Relaxed structures: Pm-3m Pd3Sn(100) on I4/mmm Ca4Sb2O(001)

5 cells of Pd3Sn(100) on 4 of Ca4Sb2O(001), with [02-1] along [010]; the film is strained by +4.8% and +4.8% in the plane and −5.7% along its normal. The learned potential PET-MAD placed the film on the substrate, for up to three pairs of terminations. DFT then relaxed up to 6 Å on each side of the interface, with the rest of the substrate held and the rest of the film rigid, and the same atoms of each slab alone.

The interface (48 Ca, 12 O, 45 Pd, 24 Sb and 15 Sn atoms), relaxed in r2SCAN+rVV10:
144
Lattice="9.358 0 0 0 9.358 0 0 0 46.08" pbc="T T F"
Ca 0 0 6.699
Ca 4.679 0 6.699
Ca 0 4.679 6.699
Ca 4.679 4.679 6.699
Sb 2.336 2.341 6.935
Sb 7.015 2.341 6.935
Sb 2.336 7.02 6.935
Sb 7.015 7.02 6.935
Ca 0.001 2.338 9.226
Ca 4.68 2.338 9.226
O 0 4.677 9.168
Ca 2.338 4.676 9.225
O 4.679 4.677 9.168
Ca 7.017 4.676 9.225
Ca 0.001 7.017 9.226
Ca 4.68 7.017 9.226
O 0 9.356 9.168
Ca 2.338 9.355 9.225
O 4.679 9.356 9.168
Ca 7.017 9.355 9.225
Sb 2.339 2.339 11.492
Sb 7.019 2.339 11.492
Sb 2.339 7.019 11.492
Sb 7.019 7.019 11.492
Ca 0 0 11.914
Ca 4.679 0 11.914
Ca 0 4.679 11.914
Ca 4.679 4.679 11.914
Ca 2.339 2.339 14.668
Ca 7.019 2.339 14.668
Ca 2.339 7.019 14.668
Ca 7.019 7.019 14.668
Sb 0 0 15.091
Sb 4.679 0 15.091
Sb 0 4.679 15.091
Sb 4.679 4.679 15.091
Ca 2.339 0 17.355
Ca 7.019 0 17.355
Ca 0 2.339 17.355
O 2.339 2.339 17.355
Ca 4.679 2.339 17.355
O 7.019 2.339 17.355
Ca 2.339 4.679 17.355
Ca 7.019 4.679 17.355
Ca 0 7.019 17.355
O 2.339 7.019 17.355
Ca 4.679 7.019 17.355
O 7.019 7.019 17.355
Sb 0 0 19.619
Sb 4.679 0 19.619
Sb 0 4.679 19.619
Sb 4.679 4.679 19.619
Ca 2.339 2.339 20.041
Ca 7.019 2.339 20.041
Ca 2.339 7.019 20.041
Ca 7.019 7.019 20.041
Ca 0 0 22.795
Ca 4.679 0 22.795
Ca 0 4.679 22.795
Ca 4.679 4.679 22.795
Sb 2.339 2.339 23.217
Sb 7.019 2.339 23.217
Sb 2.339 7.019 23.217
Sb 7.019 7.019 23.217
Ca 7.022 0.021 25.438
Ca 0.022 2.337 25.444
Ca 4.658 2.34 25.438
O 0.001 4.678 25.401
Ca 2.341 4.698 25.444
O 4.68 4.678 25.376
Ca 7.019 4.657 25.445
Ca 4.702 7.015 25.437
Ca 9.339 7.018 25.445
Ca 2.339 9.335 25.437
O 0.001 9.357 25.375
O 4.68 9.357 25.395
Sb 2.329 2.318 27.713
Sb 7 2.351 27.715
Sb 2.359 7.002 27.713
Sb 7.036 7.036 27.715
Ca 0.004 -0.001 28.031
Ca 4.68 4.679 28.03
Ca 4.68 9.353 28.023
Ca 0.003 4.675 28.059
Pd 6.71 0.889 29.994
Pd 3.784 2.014 29.996
Pd 5.586 7.327 29.997
Pd 2.665 8.446 29.999
Pd 0.899 2.706 30.075
Pd 7.402 3.775 30.077
Pd 1.973 5.562 30.074
Pd 8.471 6.635 30.076
Pd 4.688 4.667 30.665
Pd 0.01 9.346 30.665
Sn 4.686 9.348 31.741
Sn 8.348 2.036 31.947
Sn 2.637 3.651 31.947
Pd 0.008 4.669 31.942
Sn 6.736 5.689 31.947
Sn 1.028 7.296 31.947
Pd 2.119 0.934 32.013
Pd 5.63 2.555 32.011
Pd 3.746 6.778 32.015
Pd 7.254 8.408 32.013
Pd 4.687 4.666 33.727
Pd 0.009 9.347 33.727
Pd 6.593 0.91 33.932
Pd 3.769 1.893 33.931
Pd 0.895 2.758 33.857
Pd 7.456 3.78 33.856
Pd 1.921 5.555 33.858
Pd 8.478 6.58 33.857
Pd 5.61 7.439 33.932
Pd 2.781 8.427 33.931
Pd 1.88 0.927 35.733
Sn 8.431 1.858 35.692
Pd 5.623 2.798 35.733
Sn 2.816 3.729 35.692
Pd 0.009 4.67 35.733
Sn 6.559 5.601 35.692
Pd 3.752 6.542 35.733
Sn 0.944 7.472 35.692
Pd 7.495 8.413 35.733
Sn 4.688 9.344 35.692
Pd 6.558 0.925 37.598
Pd 3.754 1.86 37.597
Pd 0.943 2.797 37.598
Pd 7.497 3.732 37.597
Pd 4.686 4.668 37.598
Pd 1.883 5.604 37.597
Pd 8.429 6.54 37.598
Pd 5.626 7.475 37.597
Pd 2.814 8.412 37.598
Pd 0.011 9.347 37.597
Pd 1.886 0.928 39.409
Sn 8.428 1.857 39.408
Pd 5.629 2.8 39.409
Sn 2.814 3.728 39.408
Pd 0.015 4.671 39.409
Sn 6.557 5.6 39.408
Pd 3.758 6.543 39.409
Sn 0.942 7.471 39.408
Pd 7.501 8.415 39.409
Sn 4.685 9.343 39.408

The strained slab of Pm-3m Pd3Sn(100) alone (45 Pd and 15 Sn atoms), relaxed in r2SCAN+rVV10:
60
Lattice="9.358 0 0 0 9.358 0 0 0 22.4" pbc="T T F"
Pd 6.56 0.922 6.617
Pd 3.754 1.857 6.617
Pd 0.945 2.794 6.617
Pd 7.497 3.729 6.617
Pd 4.689 4.666 6.617
Pd 1.882 5.601 6.617
Pd 8.432 6.537 6.617
Pd 5.626 7.472 6.617
Pd 2.817 8.409 6.617
Pd 0.011 9.344 6.617
Sn 8.432 1.857 8.287
Sn 2.817 3.729 8.287
Sn 6.561 5.6 8.287
Sn 0.946 7.472 8.287
Sn 4.689 9.344 8.287
Pd 1.882 0.923 8.41
Pd 5.625 2.795 8.41
Pd 0.01 4.667 8.41
Pd 3.753 6.538 8.41
Pd 7.497 8.41 8.41
Pd 6.559 0.923 10.244
Pd 3.754 1.858 10.244
Pd 0.944 2.795 10.244
Pd 7.497 3.73 10.244
Pd 4.688 4.667 10.244
Pd 1.882 5.601 10.244
Pd 8.431 6.538 10.244
Pd 5.625 7.473 10.244
Pd 2.816 8.41 10.244
Pd 0.011 9.345 10.244
Pd 1.881 0.925 12.099
Sn 8.431 1.856 12.059
Pd 5.624 2.797 12.099
Sn 2.816 3.728 12.059
Pd 0.009 4.668 12.099
Sn 6.56 5.599 12.059
Pd 3.752 6.54 12.099
Sn 0.945 7.471 12.059
Pd 7.496 8.411 12.099
Sn 4.688 9.342 12.059
Pd 6.558 0.924 13.964
Pd 3.755 1.859 13.964
Pd 0.943 2.795 13.964
Pd 7.498 3.73 13.964
Pd 4.687 4.667 13.964
Pd 1.883 5.602 13.964
Pd 8.43 6.538 13.964
Pd 5.627 7.473 13.964
Pd 2.815 8.41 13.964
Pd 0.012 9.345 13.964
Pd 1.887 0.927 15.776
Sn 8.429 1.855 15.774
Pd 5.63 2.798 15.776
Sn 2.814 3.726 15.774
Pd 0.015 4.67 15.776
Sn 6.557 5.598 15.774
Pd 3.758 6.541 15.776
Sn 0.943 7.47 15.774
Pd 7.502 8.413 15.776
Sn 4.686 9.341 15.774

The interface (48 Ca, 12 O, 45 Pd, 24 Sb and 15 Sn atoms), relaxed in r2SCAN+rVV10:
144
Lattice="9.358 0 0 0 9.358 0 0 0 46.08" pbc="T T F"
Ca 0 0 6.541
Ca 4.679 0 6.541
Ca 0 4.679 6.541
Ca 4.679 4.679 6.541
Sb 2.336 2.341 6.777
Sb 7.015 2.341 6.777
Sb 2.336 7.02 6.777
Sb 7.015 7.02 6.777
O 0 4.677 9.01
O 4.679 4.677 9.01
O 0 9.356 9.01
O 4.679 9.356 9.01
Ca 0.001 2.338 9.067
Ca 4.68 2.338 9.067
Ca 2.338 4.676 9.066
Ca 7.017 4.676 9.066
Ca 0.001 7.017 9.067
Ca 4.68 7.017 9.067
Ca 2.338 9.355 9.066
Ca 7.017 9.355 9.066
Sb 2.339 2.339 11.334
Sb 7.019 2.339 11.334
Sb 2.339 7.019 11.334
Sb 7.019 7.019 11.334
Ca 0 0 11.756
Ca 4.679 0 11.756
Ca 0 4.679 11.756
Ca 4.679 4.679 11.756
Ca 2.339 2.339 14.51
Ca 7.019 2.339 14.51
Ca 2.339 7.019 14.51
Ca 7.019 7.019 14.51
Sb 0 0 14.932
Sb 4.679 0 14.932
Sb 0 4.679 14.932
Sb 4.679 4.679 14.932
Ca 2.339 0 17.196
Ca 7.019 0 17.196
Ca 0 2.339 17.196
O 2.339 2.339 17.196
Ca 4.679 2.339 17.196
O 7.019 2.339 17.196
Ca 2.339 4.679 17.196
Ca 7.019 4.679 17.196
Ca 0 7.019 17.196
O 2.339 7.019 17.196
Ca 4.679 7.019 17.196
O 7.019 7.019 17.196
Sb 0 0 19.46
Sb 4.679 0 19.46
Sb 0 4.679 19.46
Sb 4.679 4.679 19.46
Ca 2.339 2.339 19.882
Ca 7.019 2.339 19.882
Ca 2.339 7.019 19.882
Ca 7.019 7.019 19.882
Ca 0 0 22.636
Ca 4.679 0 22.636
Ca 0 4.679 22.636
Ca 4.679 4.679 22.636
Sb 2.339 2.339 23.058
Sb 7.019 2.339 23.058
Sb 2.339 7.019 23.058
Sb 7.019 7.019 23.058
O -0.001 -0.001 25.248
O -0.001 4.678 25.218
O 4.679 9.356 25.221
Ca 2.359 0.003 25.253
Ca 4.66 2.342 25.309
Ca 9.353 2.359 25.252
Ca 2.342 4.697 25.309
O 4.678 4.678 25.257
Ca 7.014 4.659 25.309
Ca 0.005 6.997 25.255
Ca 4.697 7.013 25.308
Ca 6.998 9.352 25.253
Sb 6.981 2.254 27.575
Sb 2.257 2.373 27.574
Sb 7.101 6.98 27.576
Sb 2.374 7.098 27.576
Ca 0 0.002 27.688
Ca 4.678 4.678 27.991
Ca 9.357 4.674 27.98
Ca 4.678 9.351 27.975
Pd 6.521 1.069 30.185
Pd 1.081 2.806 30.183
Pd 8.277 6.517 30.187
Pd 2.82 8.27 30.187
Sn 3.743 1.919 30.498
Sn 7.416 3.732 30.496
Sn 1.933 5.598 30.498
Sn 5.609 7.407 30.496
Pd 4.676 4.662 30.67
Sn 0.002 9.338 30.657
Pd 9.354 4.661 32.139
Pd 4.676 9.341 32.142
Pd 1.909 0.906 32.244
Pd 8.434 1.896 32.235
Pd 0.919 7.428 32.244
Pd 7.443 8.422 32.238
Pd 5.657 2.75 32.339
Pd 2.762 3.68 32.337
Pd 6.588 5.647 32.336
Pd 3.693 6.577 32.335
Pd 6.545 0.886 34.1
Pd 0.897 2.796 34.1
Pd 4.676 4.665 34.12
Pd 8.452 6.529 34.1
Pd 2.81 8.438 34.101
Sn 3.755 1.83 34.194
Sn 7.507 3.743 34.192
Sn 1.841 5.58 34.193
Sn 5.594 7.495 34.193
Sn 9.351 9.342 34.174
Pd 1.866 0.918 35.995
Pd 8.419 1.858 35.996
Pd 5.609 2.789 35.995
Pd 2.804 3.729 35.996
Pd 9.352 4.661 35.995
Pd 6.548 5.601 35.996
Pd 3.737 6.532 35.995
Pd 0.933 7.473 35.996
Pd 7.481 8.404 35.995
Pd 4.676 9.344 35.996
Pd 6.55 0.919 37.813
Pd 0.936 2.791 37.813
Pd 4.679 4.662 37.813
Pd 8.422 6.534 37.813
Pd 2.807 8.405 37.813
Sn 3.736 1.85 37.913
Sn 7.479 3.722 37.913
Sn 1.865 5.593 37.913
Sn 5.608 7.465 37.913
Sn 9.351 9.336 37.913
Pd 1.866 0.915 39.595
Pd 8.425 1.852 39.595
Pd 5.609 2.786 39.595
Pd 2.81 3.724 39.595
Pd 9.352 4.658 39.595
Pd 6.553 5.595 39.595
Pd 3.737 6.53 39.595
Pd 0.938 7.467 39.595
Pd 7.481 8.401 39.595
Pd 4.681 9.338 39.595

The strained slab of Pm-3m Pd3Sn(100) alone (45 Pd and 15 Sn atoms), relaxed in r2SCAN+rVV10:
60
Lattice="9.358 0 0 0 9.358 0 0 0 22.4" pbc="T T F"
Pd 6.545 0.915 6.605
Pd 0.93 2.787 6.605
Pd 4.674 4.658 6.605
Pd 8.417 6.53 6.605
Pd 2.802 8.402 6.605
Sn 3.736 1.85 6.685
Sn 7.479 3.721 6.685
Sn 1.865 5.593 6.685
Sn 5.608 7.465 6.685
Sn 9.351 9.336 6.685
Pd 1.865 0.914 8.449
Pd 8.417 1.851 8.45
Pd 5.608 2.786 8.449
Pd 2.802 3.722 8.45
Pd 9.351 4.657 8.449
Pd 6.545 5.594 8.45
Pd 3.736 6.529 8.449
Pd 0.93 7.466 8.45
Pd 7.479 8.4 8.449
Pd 4.673 9.337 8.45
Pd 6.545 0.915 10.273
Pd 0.93 2.786 10.273
Pd 4.674 4.658 10.273
Pd 8.417 6.53 10.273
Pd 2.802 8.401 10.273
Sn 3.735 1.85 10.384
Sn 7.478 3.722 10.384
Sn 1.863 5.593 10.384
Sn 5.606 7.465 10.384
Sn 9.35 9.336 10.384
Pd 1.863 0.913 12.172
Pd 8.416 1.853 12.172
Pd 5.606 2.784 12.172
Pd 2.802 3.724 12.172
Pd 9.349 4.656 12.172
Pd 6.545 5.596 12.172
Pd 3.735 6.528 12.172
Pd 0.93 7.468 12.172
Pd 7.478 8.399 12.172
Pd 4.673 9.339 12.172
Pd 6.548 0.914 13.99
Pd 0.933 2.786 13.99
Pd 4.676 4.657 13.99
Pd 8.419 6.529 13.99
Pd 2.804 8.4 13.99
Sn 3.734 1.845 14.089
Sn 7.477 3.717 14.089
Sn 1.862 5.588 14.089
Sn 5.605 7.46 14.089
Sn 9.348 9.332 14.089
Pd 1.863 0.91 15.772
Pd 8.422 1.847 15.772
Pd 5.606 2.782 15.772
Pd 2.807 3.719 15.772
Pd 9.349 4.653 15.772
Pd 6.55 5.59 15.772
Pd 3.735 6.525 15.772
Pd 0.936 7.462 15.772
Pd 7.478 8.396 15.772
Pd 4.679 9.334 15.772
